Relaxed structures: amorphous SiO2/HfO2 with an oxide layer of 75% Ba and 25% Zr

Each slab has the added oxide between SiO2 below and HfO2 above. Learned potentials melted, quenched and relaxed it. DFT then relaxed only its middle, for up to 12 steps.

A slab (Ba6Hf24O106Si24Zr2), relaxed in r2SCAN:
162
Lattice="10.5 0 0 0 10.5 0 0 0 30" pbc="T T F"
O 8.34 2.939 5.344
O 9.342 5.638 5.584
O 2.795 9.296 5.775
O 4.373 0.968 5.932
O 0.444 3.66 5.943
O 0.24 7.899 5.908
Si 9.357 4.074 6.03
O 2.63 5.498 6.049
O 7.881 7.636 6.305
O 5.598 9.187 6.355
O 2.979 3.093 6.549
O 5.832 3.13 6.473
Si 9.432 7.019 6.451
Si 4.148 9.952 6.48
O 5.072 6.774 6.642
Si 1.552 8.604 6.647
Si 1.805 4.212 6.674
Si 4.413 2.364 6.781
Si 7.42 2.819 6.753
Si 6.339 7.835 6.919
Si 3.541 6.37 7.097
O 8.438 3.956 7.429
O 2.469 7.542 7.512
O 0.802 9.751 7.511
O 7.462 1.465 7.686
O 9.897 6.681 7.992
O 1.189 4.68 8.131
O 3.784 10.035 8.072
O 4.423 2.023 8.369
O 3.766 5.393 8.372
O 6.7 7.83 8.496
O 9.77 1.144 8.737
Si 0.62 0.262 8.75
O 1.883 1.278 8.751
Si 3.447 0.871 8.934
Si 0.252 5.694 8.992
Si 8.202 1.289 9.14
O 7.79 2.776 9.65
O 9.771 4.572 9.802
Si 4.252 5.392 9.973
O 0.67 9.759 10.006
Si 6.694 7.528 10.085
O 5.543 6.407 10.195
O 0.424 6.67 10.276
O 4.993 3.971 10.449
O 3.686 0.55 10.466
O 8.149 0.487 10.58
Si 8.591 3.804 10.57
O 8.228 7.225 10.646
O 2.981 5.592 10.871
O 6.151 8.848 10.882
O 7.452 4.603 11.391
Si 9.704 6.968 11.387
Si 0.65 9.643 11.604
O 9.327 2.759 11.654
Si 5.913 4.047 11.789
Si 8.956 1.159 11.865
Si 3.305 0.403 12.024
O 10.385 0.475 12.129
Ba 1.594 3.947 12.094
O 10.297 8.358 12.076
O 2.146 9.726 12.213
Si 5.663 9.052 12.412
O 9.699 5.868 12.557
O 2.898 1.758 12.721
O 6.127 2.798 12.733
O 4.69 10.33 12.692
O 5.29 5.185 12.789
O 4.777 7.777 12.828
O 8.178 1.099 13.267
O 6.97 9.206 13.351
Si 4.689 6.4 13.64
Ba 8.33 3.827 14.117
O 3.166 6.126 14.209
Si 7.691 10.387 14.277
O 0.401 3.719 14.457
Ba 4.606 1.972 14.677
Ba 0.294 6.436 14.944
O 5.507 6.495 15.048
O 8.905 9.653 15.002
O 6.578 0.423 15.296
O 2.281 1.881 15.914
Ba 0.729 10.176 15.99
Zr 3.718 6.154 16.247
Zr 0.97 3.248 16.264
Ba 6.9 8.458 16.412
O 9.51 4.648 16.604
O 2.05 5.031 16.554
O 4.082 8.049 16.877
O 10.141 1.703 17.02
O 10.052 7.863 16.994
O 4.879 4.863 17.148
Hf 9.207 4.711 18.486
O 8.101 2.896 18.643
O 8.006 6.512 18.551
O 8.173 9.872 18.627
O 0.156 9.963 18.623
O 5.412 10.037 18.58
O 5.377 2.742 18.731
O 2.875 2.756 18.725
O 2.845 10.053 18.692
Hf 9.472 1.217 18.812
O 3.223 6.418 18.775
Hf 9.594 8.124 18.824
Hf 4.06 8.416 18.808
Hf 4.117 4.415 18.87
O 0.149 3.379 19.053
Hf 4.25 1.131 19.162
O 0.092 6.083 19.201
O 5.714 7.952 19.89
O 5.617 4.84 20.141
Hf 6.863 9.888 20.138
Hf 6.834 2.886 20.178
Hf 1.728 6.534 20.214
Hf 1.464 9.962 20.2
Hf 1.577 2.812 20.253
Hf 6.965 6.403 20.26
O 0.357 1.188 20.383
O 0.49 8.202 20.374
O 5.642 1.089 20.589
O 8.134 1.161 20.614
O 2.624 4.641 20.635
O 8.159 4.656 20.646
O 2.959 8.244 20.645
O 2.905 1.149 20.735
O 8.152 8.167 20.698
O 1.73 2.921 22.346
O 6.981 2.921 22.336
O 1.731 6.42 22.347
O 6.982 6.42 22.336
O 1.73 9.922 22.347
O 6.981 9.922 22.337
O 4.256 2.916 22.541
O 9.508 2.918 22.536
O 4.256 6.415 22.539
O 9.509 6.418 22.534
O 4.256 9.916 22.541
O 9.508 9.916 22.538
Hf 3.143 1.167 22.833
Hf 8.395 1.167 22.821
Hf 3.143 4.666 22.832
Hf 8.395 4.667 22.821
Hf 3.144 8.166 22.831
Hf 8.396 8.166 22.82
Hf 0.478 2.916 23.929
Hf 5.732 2.915 23.923
Hf 0.477 6.416 23.928
Hf 5.732 6.415 23.922
Hf 0.478 9.915 23.929
Hf 5.732 9.915 23.923
O 1.772 1.17 24.305
O 7.025 1.169 24.293
O 9.831 1.166 24.349
O 1.772 4.666 24.304
O 7.025 4.668 24.291
O 1.773 8.169 24.303
O 7.024 8.168 24.291
O 4.585 1.165 24.354
O 4.585 4.666 24.354
O 9.831 4.668 24.35
O 4.585 8.165 24.354
O 9.831 8.165 24.351

A slab (Ba6Hf24O106Si24Zr2), relaxed in r2SCAN:
162
Lattice="10.5 0 0 0 10.5 0 0 0 30" pbc="T T F"
O 6.88 1.986 5.502
O 9.453 3.037 5.492
O 0.9 5.006 5.595
O 8.8 5.603 5.716
O 7.811 8.13 5.737
O 8.746 0.333 5.875
O 3.539 5.602 5.893
O 6.226 5.941 5.995
Si 8.409 1.913 6.078
Si 9.922 4.499 6.112
O 1.839 7.519 6.106
O 4.389 0.881 6.154
O 4.967 3.49 6.201
Si 7.684 6.596 6.338
Si 5.539 1.998 6.425
Si 2.026 5.938 6.359
O 10.185 8.838 6.425
O 2.057 10.131 6.407
Si 4.941 5.082 6.512
Si 8.664 9.329 6.485
Si 1.22 8.806 6.849
Si 3.386 0.126 7.196
O 8.416 2.32 7.649
O 10.035 4.465 7.741
O 3.985 9.291 7.882
O 5.978 1.661 7.971
O 1.813 5.718 7.96
O 7.998 6.759 7.953
O 8.048 9.364 8.005
O 4.933 5.23 8.115
O 3.024 1.074 8.439
O 1.68 3.224 8.538
O 1.264 8.725 8.47
Si 0.859 4.606 8.655
O 5.887 7.891 8.664
Si 7.259 2.281 8.764
Si 7.469 8.053 8.805
Si 4.512 8.521 9.183
Si 2.811 2.39 9.301
O 6.747 3.704 9.375
Si 5.261 4.383 9.445
O 10.25 0.061 9.511
O 4.178 3.183 9.593
O 3.556 7.321 9.683
O 7.871 1.358 9.94
Si 0.733 9.291 9.861
O 0.273 4.836 10.143
O 7.81 7.959 10.37
O 4.866 9.508 10.447
Si 9.207 0.737 10.553
O 10.356 8.145 10.606
O 2.201 2.014 10.738
O 5.108 5.378 10.72
O 1.838 9.759 10.937
Si 3.784 6.395 11.013
O 2.565 5.309 11.064
O 10.018 1.874 11.369
Si 8.968 8.425 11.381
Si 1.076 4.997 11.536
O 8.844 10.041 11.621
Si 1.034 2.127 11.846
Si 5.206 9.972 12.017
O 5.802 0.957 12.163
O 3.944 7.162 12.348
O 1.113 3.626 12.422
O 0.363 6.035 12.509
Si 2.123 10.039 12.522
O 8.865 7.67 12.807
O 3.697 10.137 12.782
O 1.549 1.066 12.94
O 6.12 8.972 12.879
Ba 4.189 2.53 13.255
Si 9.661 6.42 13.54
Ba 6.016 6.565 13.534
O 1.257 9.123 13.483
O 8.575 5.282 13.856
Ba 7.829 0.067 14.164
O 3.482 4.852 14.469
O 10.472 6.783 14.873
O 8.345 2.303 15.147
Zr 1.789 5.5 15.224
Hf 0.933 8.669 15.381
O 0.421 3.999 15.469
Hf 8.948 4.035 15.498
O 4.923 2.819 15.629
O 2.403 7.363 15.627
O 9.546 9.172 15.738
O 5.905 5.896 16.045
Hf 4.508 4.564 16.33
O 7.009 9.915 16.598
Ba 4.511 8.872 16.71
O 1.734 9.776 16.805
O 2.541 5.036 17.025
O 7.954 4.358 17.138
Ba 6.6 1.924 17.495
Ba 1.443 2.011 17.54
Hf 8.534 9.164 17.467
O 8.374 7.218 17.866
O 4.622 0.487 18.092
O 10.018 0.031 18.243
O 5.299 4.269 18.217
Hf 6.917 5.783 18.157
O 10.48 3.995 18.438
O 5.575 7.257 18.388
O 0.505 7.3 18.561
Hf 1.385 9.288 18.819
Hf 1.486 5.317 18.918
O 3.181 8.534 19.042
O 2.536 3.539 19.24
O 2.186 0.447 19.545
O 8.172 2.077 19.619
O 8.32 9.135 19.617
O 8.192 5.521 19.787
Hf 4.142 0.302 19.935
Hf 9.392 7.28 19.892
Hf 9.326 3.725 20.014
Zr 4.267 3.998 20.039
O 3.065 5.896 19.96
Hf 4.497 7.366 20.047
Hf 9.282 0.465 20.103
O 5.053 2.11 20.432
O 0.036 2.083 20.547
O 0.174 5.577 20.524
O 0.197 9.093 20.517
O 5.534 5.607 20.556
O 5.279 9.194 20.573
O 4.179 0.368 22.177
O 9.428 0.366 22.173
O 4.178 3.866 22.178
O 9.427 3.861 22.169
O 4.178 7.366 22.176
O 9.426 7.364 22.169
O 1.459 0.365 22.368
O 6.709 0.37 22.372
O 1.458 3.867 22.365
O 6.707 3.868 22.371
O 1.457 7.365 22.369
O 6.707 7.369 22.377
Hf 0.344 2.115 22.65
Hf 5.593 2.119 22.66
Hf 0.345 5.614 22.651
Hf 5.595 5.618 22.661
Hf 0.345 9.115 22.653
Hf 5.596 9.119 22.659
Hf 2.931 0.365 23.76
Hf 8.182 0.368 23.76
Hf 2.929 3.865 23.76
Hf 8.183 3.865 23.758
Hf 2.932 7.364 23.761
Hf 8.185 7.366 23.761
O 4.229 2.115 24.137
O 9.481 2.116 24.13
O 4.23 5.617 24.136
O 9.481 5.614 24.126
O 4.229 9.115 24.133
O 9.481 9.111 24.129
O 1.786 2.118 24.176
O 7.038 2.119 24.185
O 1.786 5.615 24.182
O 7.04 5.616 24.187
O 1.787 9.116 24.183
O 7.039 9.122 24.187

A slab (Ba6Hf24O106Si24Zr2), relaxed in r2SCAN:
162
Lattice="10.5 0 0 0 10.5 0 0 0 30" pbc="T T F"
O 8.882 0.385 5.243
O 0.942 1.291 5.336
O 3.593 0.827 5.47
O 0.524 9.231 5.466
O 6.196 0.616 5.555
O 0.556 6.672 5.697
Si 10.387 0.167 5.823
O 7.774 2.646 6.036
O 2.601 3.229 5.978
Si 7.65 1.052 6.089
Si 2.325 1.642 6.079
O 9.667 4.363 6.194
O 2.803 8.039 6.202
Si 1.197 8.036 6.318
O 5.389 7.23 6.385
Si 4.857 0.524 6.454
O 7.023 5.058 6.459
Si 8.195 3.984 6.815
O 4.294 5.002 6.79
Si 0.125 5.529 6.764
Si 5.708 5.776 7.047
Si 4.173 8.086 7.063
Si 2.924 4.26 7.193
O 4.696 9.592 7.155
O 10.269 0.291 7.433
O 1.544 5.079 7.424
O 7.701 0.554 7.641
O 2.305 1.253 7.682
O 4.858 1.587 7.712
O 9.619 6.216 7.858
O 0.794 8.129 7.916
O 8.791 8.791 8.338
Si 8.999 10.402 8.343
O 8.339 3.732 8.412
Si 3.509 1.893 8.589
O 3.242 3.494 8.598
O 5.988 5.991 8.634
O 3.883 7.493 8.556
Si 9.894 7.629 8.594
Si 4.775 6.503 9.62
O 9.355 0.447 9.824
O 10.255 2.953 10.003
Si 8.721 3.786 9.99
O 3.462 1.31 10.068
O 3.677 5.592 10.237
O 10.221 7.408 10.164
Ba 2.087 9.392 10.367
Ba 1.299 4.982 10.617
O 5.718 7.22 10.695
Si 9.519 1.722 10.839
O 8.07 2.502 10.844
O 8.728 5.126 10.758
O 8.022 8.528 11.206
Si 9.598 8.211 11.548
O 0.072 9.445 11.637
Si 3.884 1.758 11.666
Si 6.518 8.125 11.735
O 5.608 9.501 11.765
O 5.32 2.257 11.922
O 2.738 2.899 12.021
O 3.461 0.275 12.325
O 10.162 1.534 12.298
O 3.375 8.102 12.449
Si 4.328 9.451 12.797
O 2.537 5.417 12.895
O 9.637 7.406 12.943
Ba 6.531 4.316 12.967
O 6.565 7.552 13.206
Si 2.509 3.815 13.409
Si 2.856 6.924 13.565
O 0.906 3.479 13.652
Si 0.327 1.943 13.798
Ba 8.005 10.184 13.768
O 1.452 7.457 14.057
O 1.546 1.013 14.331
O 4.789 9.44 14.299
Si 10.403 7.701 14.415
O 3.569 3.555 14.537
O 8.214 3.935 14.739
O 3.92 6.739 14.706
O 6.769 1.488 14.775
O 9.712 1.589 14.91
O 10.233 9.219 14.939
O 6.535 5.895 15.235
Zr 5.749 7.709 15.282
O 9.827 6.587 15.384
Ba 4.339 1.157 15.655
O 7.124 8.99 15.859
Hf 0.84 0.16 16.037
Zr 7.963 2.366 16.036
Hf 8.311 5.488 16.012
O 2.43 9.616 16.277
Ba 3.713 4.978 16.788
O 6.1 2.693 17.12
O 8.82 3.92 17.217
O 5.071 7.229 17.235
O 1.467 1.676 17.289
O 8.703 0.894 17.443
O 5.166 9.907 17.494
O 8.978 8.582 17.72
O 7.514 5.925 17.831
Hf 7.257 9.748 17.807
O 2.372 6.998 17.902
Hf 3.517 8.791 17.872
O 2.3 9.937 18.939
Hf 5.747 2.571 19.031
Hf 5.959 6.626 19.012
Hf 1.81 2.422 19.101
O 2.228 4.394 19.13
Hf 8.849 4.626 19.133
O 10.275 6.031 19.053
O 10.194 3.082 19.202
O 5.237 4.664 19.163
O 6.99 0.798 19.354
O 3.871 1.839 19.424
O 7.023 8.469 19.386
Hf 9.088 1.386 19.494
Hf 9.192 7.874 19.479
Hf 1.747 6.304 19.578
O 4.144 7.889 19.679
O 9.649 9.945 19.789
O 7.633 3.102 19.916
O 7.813 6.244 20.118
O 0.715 7.911 20.345
O 0.821 1.315 20.399
Hf 1.133 9.861 20.445
O 5.405 2.88 21.196
O 5.412 6.403 21.177
O 5.331 9.947 21.261
O 8.733 1.177 21.608
O 8.865 4.571 21.63
O 2.874 6.251 21.594
O 8.746 8.224 21.64
Hf 4.361 1.185 21.721
Hf 4.454 8.194 21.68
O 2.842 9.909 21.709
O 3.002 2.95 21.764
Hf 4.391 4.63 21.758
Hf 7.31 2.909 22.007
Hf 7.309 6.412 22.006
Hf 7.31 9.91 22.009
O 6.419 1.159 22.632
O 6.421 4.66 22.624
O 6.419 8.159 22.633
O 0.395 2.9 22.663
O 0.394 6.405 22.666
O 0.394 9.903 22.674
Hf 9.831 1.157 23.379
Hf 9.833 4.658 23.366
Hf 9.832 8.158 23.375
O 3.472 1.156 23.552
Hf 2.145 2.905 23.599
O 3.474 4.66 23.551
Hf 2.146 6.406 23.601
O 3.476 8.158 23.563
Hf 2.147 9.903 23.605
O 8.617 2.907 23.726
O 8.615 6.402 23.721
O 8.615 9.904 23.732
O 1.106 1.158 24.448
O 1.107 4.653 24.439
O 1.105 8.152 24.446

A slab (Ba6Hf24O106Si24Zr2), relaxed in r2SCAN:
162
Lattice="10.5 0 0 0 10.5 0 0 0 30" pbc="T T F"
O 8.595 2.858 5.403
O 0.786 3.398 5.579
O 10.207 0.818 5.667
O 5.875 2.416 5.724
O 2.65 5.409 5.741
O 3.262 2.797 5.878
O 1.741 9.798 5.943
Si 10.053 2.413 6.005
O 3.583 8.041 5.951
O 4.184 0.282 6.163
Si 7.246 3.088 6.304
Si 2.167 3.931 6.282
Si 4.482 1.883 6.408
O 9.866 8.601 6.361
O 5.073 6.066 6.515
Si 3.209 9.513 6.539
Si 0.245 10.005 6.477
O 7.181 4.684 6.587
Si 3.532 6.531 6.555
O 7.477 7.368 6.553
Si 6.567 6.095 7.09
Si 8.673 8.107 7.385
O 10.048 2.59 7.615
O 7.49 2.323 7.713
O 2.063 4.099 7.917
O 4.572 2.184 7.997
O 2.935 6.519 8.076
O 3.147 9.309 8.141
O 0.291 10.341 8.067
O 8.343 9.506 8.18
Si 8.811 2.454 8.635
O 6.499 6.269 8.711
O 8.938 7.068 8.654
Si 2.335 5.307 8.987
Si 9.527 10.202 9.077
Si 4.419 1.413 9.428
O 8.983 1.127 9.536
O 2.786 1.102 9.622
Si 3.108 9.964 9.594
O 8.775 3.709 9.691
O 0.995 5.738 9.749
Si 7.659 6.843 9.666
O 4.729 10.299 9.759
O 3.413 4.902 10.159
O 7.13 8.219 10.322
O 10.013 9.374 10.351
O 5.36 2.185 10.48
O 2.176 9.002 10.511
O 7.978 5.808 10.87
Si 8.432 4.14 11.321
Si 0.67 5.797 11.319
Si 0.726 8.886 11.281
O 6.886 0.133 11.541
Si 6.421 1.674 11.624
O 7.686 2.631 11.566
O 0.259 7.337 11.668
Si 6.943 9.026 11.728
O 10.065 4.712 11.759
Si 3.479 5 11.781
O 1.985 5.505 12.256
O 3.629 3.537 12.442
O 4.622 5.974 12.364
O 5.533 8.536 12.41
O 0.857 9.753 12.599
O 3.041 0.868 12.696
O 8.154 8.559 12.677
O 7.946 4.55 12.917
O 5.528 1.821 13.025
Zr 8.469 6.542 13.037
Si 3.905 2.139 13.22
Si 5.177 7.226 13.341
Si 1.669 0.355 13.519
O 0.69 1.589 13.799
O 6.594 6.674 13.979
O 9.724 6.463 14.425
O 4.127 7.637 14.437
Ba 0.717 4.034 14.559
O 3.676 2.29 14.784
Ba 5.933 4.249 14.946
O 2.06 10.04 14.852
Ba 4.667 10.159 15.221
Ba 1.906 7.335 15.741
Ba 10.143 0.367 15.849
O 3.405 4.646 15.962
Ba 8.223 7.263 16.565
O 1.397 2.044 16.84
O 0.589 5.346 16.755
Zr 3.318 3.013 16.858
O 6.147 8.981 16.877
O 5.191 1.986 16.983
O 0.007 8.747 16.967
O 6.598 5.297 17.148
O 9.628 0.516 18.529
O 2.116 3.68 18.553
Hf 0.681 5.367 18.649
O 4.404 7.091 18.629
O 1.76 7.234 18.574
O 4.267 0.053 18.666
O 9.967 3.606 18.741
Hf 5.549 8.865 18.696
Hf 0.782 1.927 18.784
O 4.701 3.683 18.779
O 9.691 6.903 18.761
O 1.594 10.493 18.77
Hf 5.619 1.647 18.927
Hf 5.765 5.548 18.86
Hf 0.452 8.786 18.871
O 6.932 7.453 19.21
O 6.769 10.359 19.407
O 7.43 2.229 19.665
Hf 8.54 0.362 20.146
O 7.363 5.135 20.066
Hf 3.01 0.006 20.287
Hf 8.714 3.64 20.285
Hf 3.261 3.715 20.282
Hf 8.498 6.916 20.308
Hf 3.092 7.136 20.251
O 2.094 1.918 20.358
O 2.042 5.381 20.369
O 9.435 8.929 20.482
O 1.883 8.792 20.581
O 4.606 1.857 20.691
O 4.566 5.426 20.742
O 4.479 8.857 20.7
O 9.823 1.89 20.772
O 9.826 5.364 20.786
O 3.377 0.131 22.39
O 8.627 0.136 22.384
O 3.373 3.634 22.388
O 8.621 3.636 22.385
O 3.375 7.134 22.391
O 8.624 7.128 22.388
O 0.652 0.129 22.586
O 5.904 0.131 22.577
O 0.65 3.631 22.591
O 5.9 3.631 22.578
O 0.652 7.125 22.589
O 5.902 7.131 22.579
Hf 4.786 1.88 22.869
Hf 10.038 1.88 22.872
Hf 4.786 5.381 22.868
Hf 10.036 5.378 22.878
Hf 4.786 8.881 22.872
Hf 10.039 8.878 22.871
Hf 2.123 0.128 23.976
Hf 7.373 0.131 23.968
Hf 2.124 3.628 23.977
Hf 7.37 3.63 23.969
Hf 2.124 7.127 23.978
Hf 7.371 7.129 23.97
O 3.417 1.88 24.342
O 8.665 1.883 24.34
O 3.42 5.381 24.345
O 8.665 5.38 24.349
O 3.417 8.883 24.348
O 8.665 8.883 24.338
O 0.975 1.879 24.402
O 6.223 1.88 24.395
O 0.977 5.378 24.409
O 6.224 5.381 24.393
O 0.975 8.877 24.401
O 6.225 8.881 24.396

A slab (Ba6Hf24O106Si24Zr2), relaxed in r2SCAN:
162
Lattice="10.5 0 0 0 10.5 0 0 0 30" pbc="T T F"
O 2.804 2.815 5.498
O 8.186 3.61 5.48
O 5.684 2.677 5.646
O 4.209 0.537 5.709
O 9.304 6.249 5.736
O 0.268 4.088 5.819
O 7.726 0.898 5.864
O 0.856 7.983 5.921
Si 4.201 2.12 6.071
O 6.186 9.282 6.142
Si 7.235 2.443 6.154
Si 9.264 4.665 6.153
O 3.549 8.567 6.229
O 8.827 8.846 6.163
Si 1.425 3.113 6.39
Si 9.853 7.605 6.472
Si 4.667 9.713 6.53
Si 7.643 9.903 6.555
O 0.707 1.694 6.784
Si 2.077 8.446 6.905
O 1.689 9.894 7.509
O 4.124 2.274 7.677
O 8.797 4.752 7.708
O 7.365 2.613 7.777
O 1.978 3.761 7.775
Si 0.971 0.713 8.067
O 2.145 7.383 8.137
O 10.065 7.369 8.099
O 4.688 10.034 8.119
O 7.71 10.076 8.166
Si 2.926 2.761 8.644
Si 7.881 3.848 8.694
O 10.11 0.345 8.83
O 5.281 7.415 8.788
O 6.609 4.881 9.026
O 1.993 1.491 9.074
Si 0.854 7.152 9.102
Si 4.881 8.934 9.324
Si 8.734 10.238 9.396
Si 5.852 6.153 9.702
O 1.077 5.763 9.897
O 3.616 3.348 9.994
O 8.547 3.29 10.014
O 8.635 8.801 10.148
O 3.543 8.974 10.238
O 0.621 8.263 10.252
O 6.086 9.352 10.327
O 4.554 5.679 10.549
O 8.366 0.742 10.587
O 6.909 6.857 10.722
Si 7.268 8.423 10.924
Si 8.239 2.207 11.193
Si 3.96 4.331 11.251
Si 1.151 5.514 11.504
Si 3.341 9.682 11.697
O 3.696 0.73 11.881
O 6.808 2.258 11.885
O 2.472 4.655 11.904
O 10.212 4.962 11.929
Si 0.721 8.369 11.861
O 1.736 9.582 12.103
O 9.361 2.565 12.328
O 1.325 6.923 12.336
O 5.016 4.054 12.47
O 7.371 8.649 12.505
O 7.622 4.534 12.685
O 9.958 8.733 12.787
Si 9.194 4.141 12.914
O 4.159 8.969 12.904
Si 6.397 3.246 13.156
Si 8.535 8.902 13.63
Hf 4.314 0.433 13.846
Ba 5.643 6.839 13.856
Ba 0.362 1.014 14.015
O 5.448 2.067 13.968
O 8.483 10.402 14.158
O 9.903 4.181 14.35
O 7.317 3.189 14.623
O 8.362 7.754 14.73
O 2.712 0.477 14.905
O 5.712 10.124 15.013
Zr 7.062 1.172 15.323
Ba 1.444 6.066 15.256
O 3.867 6.502 15.418
O 9.075 1.752 15.959
Zr 8.927 3.737 16.196
O 7.84 5.469 16.419
Ba 3.654 8.887 16.486
Hf 8.532 7.306 16.747
O 0.072 7.757 16.759
O 0.225 4.441 16.857
O 6.305 1.703 17.02
O 6.895 8.214 17.381
Ba 5.286 4.809 17.688
Ba 0.582 1.32 18.082
O 1.967 9.564 18.312
O 9.005 3.328 18.39
O 3.903 2.633 18.476
O 4.107 7.026 18.51
O 9.282 6.625 18.63
O 9.647 9.72 18.597
O 4.735 9.982 18.737
Hf 0.018 4.814 18.836
Hf 0.514 8.225 18.843
Hf 5.537 1.469 18.886
O 1.426 6.276 19.022
Hf 5.754 8.127 19.069
O 1.286 3.535 19.509
O 6.548 6.245 19.461
O 6.39 3.228 19.601
O 7.33 0.897 19.67
Hf 3.066 9.967 20.144
O 1.955 1.074 20.214
Hf 8.199 2.831 20.184
Hf 3.086 6.643 20.209
Hf 3.006 2.85 20.253
Hf 8.215 6.683 20.345
O 7.234 8.549 20.343
Hf 8.644 10.036 20.272
O 1.875 8.322 20.474
O 3.848 4.775 20.603
O 9.271 4.772 20.616
O 4.453 1.252 20.728
O 9.583 1.317 20.734
O 9.726 8.186 20.718
O 4.434 8.218 20.762
O 3.153 2.998 22.382
O 8.404 3.006 22.385
O 3.159 6.504 22.381
O 8.407 6.502 22.386
O 3.157 10.009 22.385
O 8.408 10.002 22.386
O 0.432 3.003 22.581
O 5.682 3.001 22.579
O 0.434 6.502 22.575
O 5.684 6.504 22.582
O 0.434 10.002 22.583
O 5.686 10.003 22.576
Hf 4.567 1.251 22.869
Hf 9.82 1.252 22.869
Hf 4.571 4.752 22.865
Hf 9.818 4.753 22.869
Hf 4.572 8.254 22.867
Hf 9.82 8.252 22.87
Hf 1.905 3.001 23.968
Hf 7.153 3.001 23.969
Hf 1.906 6.501 23.964
Hf 7.157 6.502 23.972
Hf 1.906 10.002 23.971
Hf 7.155 10.002 23.969
O 3.199 1.254 24.345
O 8.447 1.255 24.34
O 3.2 4.751 24.335
O 8.45 4.754 24.344
O 3.2 8.254 24.337
O 8.45 8.252 24.342
O 0.757 1.253 24.397
O 6.006 1.252 24.395
O 0.759 4.755 24.394
O 6.008 4.752 24.394
O 0.759 8.249 24.395
O 6.009 8.256 24.397

A slab (Ba6Hf24O106Si24Zr2), relaxed in r2SCAN:
162
Lattice="10.5 0 0 0 10.5 0 0 0 30" pbc="T T F"
O 7.322 1.73 5.409
O 6.641 9.567 5.489
O 9.236 10.458 5.518
O 0.609 8.67 5.634
O 7.77 4.581 5.727
O 7.495 7.1 5.675
O 1.306 0.767 5.878
O 10.034 6.24 5.94
Si 7.697 0.242 5.961
O 2.22 6.694 6.135
O 4.83 7.526 6.077
Si 6.352 8.117 6.221
Si 0.179 10.134 6.172
O 3.028 2.708 6.348
Si 7.357 3.101 6.316
Si 8.454 5.959 6.317
O 4.219 4.967 6.437
Si 0.727 7.261 6.435
Si 3.73 6.478 6.701
O 5.844 3.1 6.933
Si 1.938 1.7 7.05
Si 4.263 3.494 7.104
O 8.655 2.882 7.244
O 7.672 0.173 7.595
O 6.643 8.289 7.804
O 0.143 10.117 7.803
O 0.671 2.4 7.85
O 8.443 6.073 7.95
O 0.541 7.594 8.035
O 2.887 0.908 8.136
O 3.634 6.554 8.299
Si 9.725 2.888 8.432
Si 7.491 9.409 8.604
O 3.903 3.24 8.696
Si 0.024 8.908 8.883
O 10.012 4.357 9.066
O 8.928 8.763 9.101
Si 3.667 1.735 9.298
Si 8.98 5.638 9.422
O 4.965 0.871 9.589
O 9.231 2.064 9.784
Si 3.34 5.875 9.77
O 6.963 9.947 10.012
O 2.389 4.609 10.122
O 7.482 5.94 10.129
O 1.022 9.235 10.096
O 4.809 5.489 10.372
O 9.992 6.477 10.413
O 2.553 7.052 10.535
Si 6.096 0.61 10.73
O 2.893 2.026 10.676
Si 6.126 6.209 10.959
Si 1.88 8.353 11.148
Si 2.127 3.377 11.163
O 5.606 7.746 11.189
Si 9.514 2.621 11.325
O 0.588 3.006 11.252
O 6.694 1.911 11.357
O 8.719 4.075 11.517
O 3.156 9.147 11.728
Si 10.414 6.492 11.986
O 5.404 10.28 12.012
Si 4.741 8.802 12.079
O 0.672 7.956 12.22
O 6.521 5.548 12.422
O 1.04 5.494 12.486
O 9.329 1.754 12.677
O 2.705 3.641 12.682
Si 8.058 4.965 12.72
O 9.044 6.291 12.861
Ba 5.758 2.304 13.62
O 4.704 8.306 13.607
Si 1.735 4.571 13.674
O 7.834 4.067 14.012
Ba 10.055 9.834 13.977
O 0.468 3.812 14.33
Zr 9.286 2.586 14.715
O 2.616 5.378 14.729
O 1.955 10.068 14.747
Zr 3.806 9.703 14.906
Ba 5.124 6.192 15.105
O 7.664 1.357 15.236
O 5.045 0.637 15.505
O 9.441 8.226 15.794
O 10.368 1.343 15.919
O 9.107 3.643 16.41
O 3.6 8.476 16.368
Ba 0.304 5.615 16.529
O 6.189 8.095 16.477
Hf 6.598 1.04 16.929
O 6.02 3.006 17.08
O 7.709 5.918 17.085
Hf 8.142 7.958 17.181
Ba 1.24 9.425 17.442
Hf 10.248 2.38 17.644
O 1.321 3.512 17.652
Hf 7.539 4.111 17.919
O 7.75 9.902 17.922
Hf 4.95 8.517 17.954
O 8.124 1.952 18.168
O 4.99 10.453 18.235
O 9.722 7.567 18.442
O 3.314 7.447 18.605
O 10.419 0.666 18.881
O 9.422 4.076 18.856
Ba 3.537 3.682 19.062
O 6.167 7.597 19.366
O 2.609 0.466 19.482
O 6.386 4.741 19.476
Hf 8.318 0.542 19.752
O 6.495 0.876 20.138
Hf 4.573 0.419 20.323
O 1.118 5.975 20.257
O 1.155 8.765 20.301
O 1.33 2.767 20.398
Hf 2.683 7.448 20.412
Hf 10.001 7.573 20.368
Hf 1.022 0.83 20.546
Hf 10.485 4.227 20.477
Hf 6.084 6.217 20.671
O 8.973 9.27 20.833
O 9.303 2.023 20.898
O 4.098 5.903 20.853
O 3.915 9.052 20.94
O 4 2.152 20.971
O 9.005 5.813 20.952
O 5.239 0.451 22.556
O 10.49 0.451 22.567
O 10.489 3.949 22.563
O 5.237 3.954 22.556
O 5.239 7.451 22.554
O 10.491 7.455 22.562
O 2.711 0.455 22.749
O 2.708 3.952 22.748
O 7.964 0.452 22.756
O 7.963 3.953 22.756
O 2.712 7.453 22.756
O 7.961 7.455 22.751
Hf 3.828 2.204 23.035
Hf 9.08 2.203 23.048
Hf 3.825 5.702 23.038
Hf 9.076 5.705 23.041
Hf 3.828 9.204 23.036
Hf 9.08 9.203 23.047
Hf 1.246 0.452 24.147
Hf 6.492 0.451 24.142
Hf 1.242 3.951 24.146
Hf 6.489 3.952 24.142
Hf 1.242 7.452 24.146
Hf 6.489 7.452 24.141
O 5.196 2.205 24.509
O 10.447 2.204 24.524
O 5.191 5.703 24.513
O 10.444 5.707 24.514
O 5.196 9.203 24.51
O 10.45 9.201 24.521
O 2.391 2.203 24.565
O 7.636 2.202 24.569
O 2.386 5.698 24.566
O 7.634 5.705 24.565
O 2.392 9.206 24.565
O 7.638 9.2 24.569
